Relaxed surfaces of CaCo2O4 (Pnma)

Miller indices refer to the conventional cell with roughly a = 8.7 Å, b = 2.9 Å, c = 10.2 Å. A slab's termination, or an adsorbate's site, needn't be the most stable one. Unless it was free, the lattice is the bulk crystal's, which may come from another functional.

A (101) slab (8 Ca, 16 Co and 32 O atoms), relaxed in r2SCAN+rVV10:
56
Lattice="2.8925 0 0 0 13.4371 0 0 0 28.8626" pbc="T T F"
O 2.169 8.519 7.826
O 2.169 11.911 7.765
Ca 0.723 10.184 8.272
Co 0.723 12.986 8.334
O 2.169 0.709 8.714
Co 2.169 7.315 9.025
O 2.169 5.464 9.481
Co 0.723 4.379 9.963
O 0.723 12.456 10.066
O 0.723 7.662 10.17
O 2.169 10.109 10.192
Ca 0.723 1.306 10.446
O 2.169 3.156 10.421
Co 2.169 11.811 11.057
Co 0.723 9.36 11.214
Ca 2.169 6.52 11.672
O 0.723 4.725 11.764
O 2.169 0.075 12.078
O 0.723 11.033 12.055
Co 2.169 3.59 12.297
O 2.169 8.773 12.33
O 0.723 2.401 12.666
Co 0.723 0.536 13.286
O 0.723 6.837 13.43
Ca 2.169 10.71 13.81
O 2.169 4.381 14.132
Co 2.169 7.921 14.076
O 0.723 12.424 14.391
O 2.169 1.013 14.471
O 0.723 9.056 14.73
Co 0.723 5.516 14.786
Ca 0.723 2.728 15.052
O 2.169 6.6 15.433
Co 2.169 12.901 15.577
O 2.169 11.036 16.197
O 0.723 4.664 16.533
Co 0.723 9.848 16.566
O 2.169 2.404 16.808
O 0.723 13.362 16.784
O 2.169 8.712 17.098
Ca 0.723 6.917 17.191
Co 2.169 4.077 17.648
Co 0.723 1.626 17.806
O 0.723 10.281 18.442
Ca 2.169 12.131 18.416
O 0.723 3.328 18.67
O 2.169 5.775 18.693
O 2.169 0.982 18.796
Co 2.169 9.059 18.9
O 0.723 7.973 19.382
Co 0.723 6.122 19.838
O 0.723 12.728 20.148
Co 2.169 0.451 20.529
Ca 2.169 3.254 20.59
O 0.723 4.918 21.037
O 0.723 1.526 21.097

A (201) slab (12 Ca, 24 Co and 48 O atoms), relaxed in r2SCAN+rVV10:
84
Lattice="2.8925 0 0 0 22.2154 0 0 0 28.258" pbc="T T F"
O 0.723 0.58 7.736
O 2.169 10.201 8.456
Co 2.169 21.892 8.53
Ca 0.723 2.404 8.886
O 2.169 6.728 8.998
Co 0.723 5.543 9.121
O 0.723 20.758 9.057
O 2.169 4.187 9.155
Co 2.169 8.653 9.153
Ca 0.723 11.734 9.339
O 2.169 13.56 9.322
O 0.723 16.092 9.26
O 2.169 0.847 9.973
Co 0.723 14.424 10.177
Co 2.169 16.859 10.164
O 0.723 8.609 10.344
Ca 2.169 19.83 10.561
O 0.723 5.318 10.955
O 0.723 17.917 11.001
O 2.169 10.94 11.104
O 2.169 15.31 11.104
Co 0.723 0.878 11.249
O 0.723 2.843 11.195
Co 2.169 4.087 11.154
Ca 2.169 7.071 11.416
O 0.723 13.186 11.618
O 0.723 21.282 11.736
Co 0.723 9.912 11.84
Co 2.169 12.297 12.43
O 2.169 0.968 12.495
O 2.169 9.003 12.736
Ca 0.723 15.163 12.915
Co 0.723 18.16 13.035
O 2.169 19.411 12.962
Co 2.169 21.357 12.996
O 2.169 4.289 13.126
O 0.723 11.251 13.147
O 0.723 6.826 13.204
O 2.169 16.914 13.312
Ca 0.723 2.427 13.571
O 2.169 13.591 13.966
Co 0.723 5.166 14.104
Co 2.169 7.658 14.154
O 0.723 21.448 14.292
Ca 2.169 10.397 14.687
O 0.723 18.124 14.946
O 2.169 1.572 15.111
O 2.169 5.998 15.054
O 0.723 8.534 15.132
Co 2.169 16.879 15.223
Co 0.723 13.682 15.262
O 0.723 15.627 15.296
Ca 2.169 19.876 15.343
O 0.723 3.821 15.522
Co 0.723 0.526 15.828
O 0.723 11.855 15.763
Co 2.169 2.912 16.418
O 2.169 13.757 16.523
O 2.169 21.853 16.64
Ca 0.723 5.752 16.842
Co 2.169 11.946 17.009
Co 0.723 8.736 17.104
O 2.169 9.98 17.063
O 0.723 1.884 17.154
O 0.723 19.729 17.154
O 2.169 7.506 17.303
O 2.169 17.122 17.257
Ca 0.723 15.209 17.697
O 2.169 4.214 17.914
Co 0.723 18.18 18.094
Co 2.169 20.615 18.081
O 0.723 11.977 18.285
Ca 2.169 1.09 18.919
O 0.723 21.478 18.936
O 2.169 18.947 18.998
Co 0.723 4.17 19.105
Co 2.169 7.28 19.137
O 0.723 8.636 19.103
O 2.169 14.281 19.202
O 0.723 6.095 19.26
Ca 2.169 10.42 19.372
Co 0.723 13.147 19.728
O 0.723 2.622 19.803
O 2.169 12.244 20.522

A (302) slab (20 Ca, 40 Co and 80 O atoms), relaxed in r2SCAN+rVV10:
140
Lattice="2.8925 0 0 0 35.2681 0 0 0 29.6979" pbc="T T F"
O 2.169 31.66 7.446
O 0.723 22.112 7.892
O 2.169 35.008 8.026
Ca 0.723 33.22 8.196
Co 2.169 30.24 8.378
O 2.169 28.336 8.456
Co 0.723 27.18 8.712
Co 0.723 0.694 8.785
Co 2.169 21.31 8.787
Ca 0.723 24.052 8.83
O 2.169 25.845 8.899
O 2.169 1.767 9.375
O 0.723 20.247 9.442
O 0.723 30.375 9.566
O 2.169 9.732 10.041
O 2.169 22.638 10.088
O 2.169 32.788 10.065
O 0.723 15.662 10.169
O 0.723 35.126 10.391
O 2.169 13.16 10.519
O 0.723 27.185 10.557
Ca 0.723 11.344 10.747
Ca 2.169 28.981 10.824
Co 2.169 8.283 10.929
Co 2.169 25.988 10.896
Co 0.723 31.858 10.925
O 2.169 6.352 11.016
Co 2.169 16.526 10.98
Ca 2.169 19.511 11.046
O 0.723 24.76 11.076
Ca 0.723 2.052 11.176
Co 2.169 34.3 11.236
Co 0.723 5.186 11.282
Co 0.723 14.112 11.271
Co 0.723 22.822 11.354
O 2.169 3.891 11.496
O 0.723 17.666 11.697
O 2.169 31.065 11.904
O 0.723 21.081 12.046
O 0.723 8.368 12.119
O 2.169 15.096 12.091
O 0.723 33.34 12.067
O 2.169 0.517 12.553
O 2.169 10.764 12.594
O 2.169 23.058 12.58
O 0.723 28.959 12.612
O 0.723 13.049 12.843
O 2.169 26.425 12.825
O 0.723 5.168 13.117
Co 2.169 21.304 13.289
Co 2.169 3.949 13.422
Ca 2.169 6.951 13.357
Co 0.723 9.828 13.445
O 2.169 19.373 13.476
Ca 0.723 24.632 13.484
Co 2.169 29.905 13.457
O 0.723 2.706 13.562
Co 0.723 18.142 13.69
Co 0.723 27.414 13.695
Ca 2.169 32.697 13.733
Co 0.723 0.744 13.823
Co 2.169 12.263 13.754
Ca 0.723 15.158 13.908
O 2.169 16.938 14.107
O 0.723 30.892 14.316
O 2.169 9.031 14.441
O 2.169 28.348 14.539
O 0.723 11.311 14.588
O 0.723 21.545 14.565
O 0.723 34.28 14.619
O 2.169 0.988 15.079
O 2.169 13.723 15.133
O 2.169 23.957 15.11
O 0.723 6.92 15.159
O 0.723 26.237 15.257
O 2.169 4.376 15.382
O 0.723 18.33 15.591
Ca 2.169 20.111 15.79
Co 0.723 23.005 15.944
Co 2.169 34.525 15.875
Ca 0.723 2.571 15.965
Co 2.169 7.854 16.003
Co 2.169 17.126 16.008
O 2.169 32.562 16.136
Co 0.723 5.363 16.241
Ca 2.169 10.636 16.214
O 0.723 15.895 16.221
Co 2.169 25.441 16.253
Ca 0.723 28.317 16.341
Co 0.723 31.32 16.276
Co 0.723 13.964 16.409
O 2.169 30.1 16.58
O 0.723 8.843 16.873
O 2.169 22.219 16.855
O 2.169 6.309 17.086
O 0.723 12.21 17.118
O 0.723 24.504 17.104
O 0.723 34.751 17.144
O 2.169 1.928 17.631
O 0.723 20.172 17.606
O 2.169 26.9 17.579
O 2.169 14.187 17.652
O 0.723 4.203 17.794
O 2.169 17.602 18.001
O 0.723 31.377 18.201
Co 2.169 12.446 18.344
Co 2.169 21.156 18.427
Co 2.169 30.082 18.416
Co 0.723 0.968 18.461
Ca 2.169 33.216 18.522
O 2.169 10.508 18.622
Ca 0.723 15.757 18.652
Co 0.723 18.742 18.718
O 0.723 28.916 18.682
Co 2.169 3.41 18.773
Co 0.723 9.28 18.802
Co 0.723 26.985 18.769
Ca 0.723 6.287 18.873
Ca 2.169 23.924 18.951
O 2.169 8.083 19.141
O 0.723 22.108 19.179
O 2.169 0.142 19.307
O 2.169 19.606 19.529
O 0.723 2.48 19.632
O 0.723 12.63 19.61
O 0.723 25.536 19.657
O 2.169 4.893 20.132
O 2.169 15.021 20.256
O 0.723 33.501 20.323
O 0.723 9.423 20.799
Ca 2.169 11.216 20.868
Co 0.723 13.958 20.911
Co 2.169 34.574 20.913
Co 2.169 8.088 20.986
O 0.723 6.932 21.242
Co 0.723 5.028 21.32
Ca 2.169 2.048 21.501
O 0.723 0.26 21.672
O 2.169 13.157 21.806
O 0.723 3.609 22.252

A (111) slab (16 Ca, 32 Co and 64 O atoms), relaxed in r2SCAN+rVV10:
112
Lattice="9.1979 0 0 0.9096 10.5765 0 0 0 25.6591" pbc="T T F"
O 2.578 8.975 7.614
O 6.796 8.946 7.842
O 1.188 6.686 7.938
O 5.301 0.942 7.997
O 5.676 5.822 7.952
Co 1.718 10.507 8.03
Ca 4.051 4.339 8.127
O 0.788 1.725 8.173
Ca 4.606 10.106 8.27
O 8.275 5.06 8.442
Co 5.918 7.499 8.368
Co 7.569 10.454 8.515
O 5.964 3.378 8.705
Co 2.638 7.484 8.7
Ca 8.726 7.744 8.848
O 9.358 9.955 8.795
Ca 8.156 2.813 8.891
Co 0.793 5.301 9.084
O 3.251 2.565 9.174
Co 6.586 5.039 9.395
O 4.454 7.903 9.409
O 1.754 0.051 9.582
Co 5.068 1.926 9.574
O 2.568 5.796 9.665
O 6.731 1.087 9.911
Co 1.56 1.893 9.913
O 6.779 6.876 9.898
O 0.808 3.702 10.161
O 1.809 8.192 10.194
O 4.366 0.367 10.449
O 5.021 5.161 10.467
Co 1.046 9.992 10.478
O 9.409 6.127 10.602
O 9.191 1.262 10.82
Co 6.962 10.169 10.847
Ca 3.1 4 10.997
O 7.37 4.178 10.957
Co 5.234 6.967 11.01
Ca 3.77 9.325 11.119
O 5.032 2.653 11.35
Co 1.849 6.686 11.312
O 8.666 9.377 11.273
Co 9.165 4.556 11.685
O 6.009 8.657 11.673
O 2.312 1.906 11.763
Ca 7.294 2.051 11.86
Ca 7.905 7.282 11.92
Co 5.737 4.331 12.022
O 3.624 7.126 12.051
Co 4.124 1.2 12.202
O 1.808 9.972 12.216
O 1.628 5.128 12.41
O 5.761 0.341 12.557
Co 0.698 1.238 12.589
O 5.948 6.132 12.556
O 0.942 7.519 12.798
O 9.165 3.057 12.861
O 4.16 4.445 13.103
Co 9.41 9.339 13.07
O 4.347 10.235 13.102
O 8.479 5.448 13.249
O 8.3 0.604 13.443
Co 5.983 9.376 13.457
O 6.483 3.45 13.608
Co 4.37 6.245 13.637
Ca 2.203 3.295 13.739
Ca 2.814 8.525 13.799
O 7.795 8.671 13.897
O 4.098 1.919 13.986
Co 0.942 6.02 13.974
Co 8.259 3.891 14.347
O 5.076 7.923 14.309
O 1.442 1.2 14.386
Ca 6.338 1.251 14.541
Co 4.874 3.609 14.649
O 2.737 6.398 14.702
Ca 7.007 6.577 14.662
Co 3.146 0.407 14.812
O 0.916 9.314 14.84
O 0.699 4.449 15.058
Co 9.061 0.584 15.181
O 5.086 5.415 15.192
O 5.742 10.21 15.21
O 8.299 2.384 15.465
O 9.299 6.874 15.498
Co 8.548 8.684 15.746
O 3.376 9.49 15.748
O 3.328 3.701 15.761
O 7.54 4.78 15.994
Co 5.039 8.651 16.085
O 8.353 10.526 16.077
O 5.654 2.674 16.25
Co 3.522 5.537 16.264
O 6.857 8.012 16.485
Co 9.314 5.276 16.575
Ca 1.382 2.832 16.811
Ca 1.951 7.763 16.768
O 0.75 0.621 16.864
Co 7.47 3.092 16.959
O 4.143 7.199 16.954
Co 2.538 0.123 17.144
O 1.832 5.517 17.217
Co 4.19 3.078 17.292
Ca 5.501 0.471 17.389
Ca 6.056 6.237 17.532
O 9.319 8.852 17.486
Co 8.389 0.069 17.629
O 8.919 3.89 17.721
O 4.431 4.754 17.707
O 4.806 9.635 17.662
O 3.312 1.631 17.818
O 7.53 1.601 18.045

A (100) slab (16 Ca, 32 Co and 64 O atoms), relaxed in r2SCAN+rVV10:
112
Lattice="5.785 0 0 0 10.2139 0 0 0 32.6831" pbc="T T F"
Ca 5.052 9.707 7.474
Ca 0.765 3.334 7.897
O 2.128 1.548 8.15
O 5.102 1.537 8.101
O 5.086 4.931 8.749
O 2.158 4.934 8.761
O 0.726 9.48 9.033
O 3.607 9.511 9.026
Co 0.729 6.143 9.204
Co 3.618 6.12 9.179
Co 3.588 1.214 9.309
Co 0.741 1.127 9.357
O 2.181 7.27 9.507
O 5.055 7.293 9.461
O 0.727 2.926 10.108
O 3.61 2.926 10.165
Co 2.177 9.046 10.199
Co 5.053 9.059 10.231
O 2.178 0.701 10.515
O 5.051 0.708 10.524
Co 2.184 4.084 10.528
Co 5.05 4.081 10.521
O 0.718 5.309 10.817
O 3.622 5.308 10.803
O 0.726 8.605 11.48
O 3.611 8.609 11.481
Ca 2.169 6.789 11.887
Ca 5.062 6.792 11.885
Ca 0.721 1.625 12.08
Ca 3.616 1.618 12.081
O 2.17 3.5 12.435
O 5.061 3.5 12.433
O 2.167 0.2 13.17
O 5.063 0.2 13.172
O 0.722 5.81 13.447
O 3.616 5.809 13.445
Co 0.724 9.182 13.416
Co 3.614 9.184 13.416
Co 0.723 3.934 13.663
Co 3.616 3.931 13.664
O 2.17 8.013 13.882
O 5.061 8.012 13.879
O 0.723 2.132 14.438
O 3.616 2.132 14.442
Co 2.169 6.212 14.645
Co 5.061 6.212 14.644
Co 2.169 0.96 14.9
Co 5.062 0.959 14.9
O 2.169 4.337 14.86
O 5.062 4.337 14.86
O 0.723 9.935 15.156
O 3.615 9.935 15.155
O 3.615 6.65 15.878
O 0.723 6.65 15.879
Ca 2.169 8.504 16.243
Ca 5.062 8.504 16.242
Ca 0.723 3.397 16.44
Ca 3.616 3.397 16.441
O 2.169 1.543 16.805
O 5.062 1.543 16.805
O 2.169 4.828 17.527
O 5.062 4.828 17.528
Co 0.724 6.067 17.783
Co 3.616 6.066 17.783
O 0.724 9.444 17.823
O 3.615 9.444 17.823
Co 0.723 1.106 18.039
Co 3.616 1.105 18.039
O 2.17 7.238 18.245
O 5.062 7.239 18.241
O 0.723 2.906 18.802
O 3.616 2.905 18.804
Co 2.17 9.041 19.02
Co 5.062 9.038 19.019
O 2.17 0.704 19.236
O 5.061 0.702 19.238
Co 2.169 4.075 19.267
Co 5.063 4.077 19.267
O 0.725 5.307 19.513
O 3.614 5.307 19.512
O 0.722 8.607 20.248
O 3.617 8.607 20.25
Ca 2.171 6.732 20.603
Ca 5.061 6.725 20.602
Ca 0.723 1.682 20.796
Ca 3.615 1.685 20.798
O 2.166 3.499 21.203
O 5.066 3.502 21.202
O 2.174 0.202 21.867
O 5.056 0.201 21.88
O 0.715 5.808 22.168
O 3.627 5.815 22.159
Co 0.709 9.191 22.155
Co 3.628 9.188 22.163
Co 0.716 3.939 22.484
Co 3.624 3.952 22.452
O 5.067 8.033 22.518
O 2.166 8.033 22.575
O 0.712 2.163 23.176
O 3.623 2.186 23.222
Co 2.152 6.234 23.326
Co 5.09 6.321 23.374
Co 2.164 1.036 23.479
Co 5.06 1.013 23.504
O 2.167 4.373 23.651
O 5.071 4.404 23.657
O 0.735 10.041 23.922
O 3.592 10.038 23.934
O 0.765 6.654 24.533
O 3.575 6.644 24.582
Ca 2.128 8.441 24.787
Ca 3.625 4.6 25.209
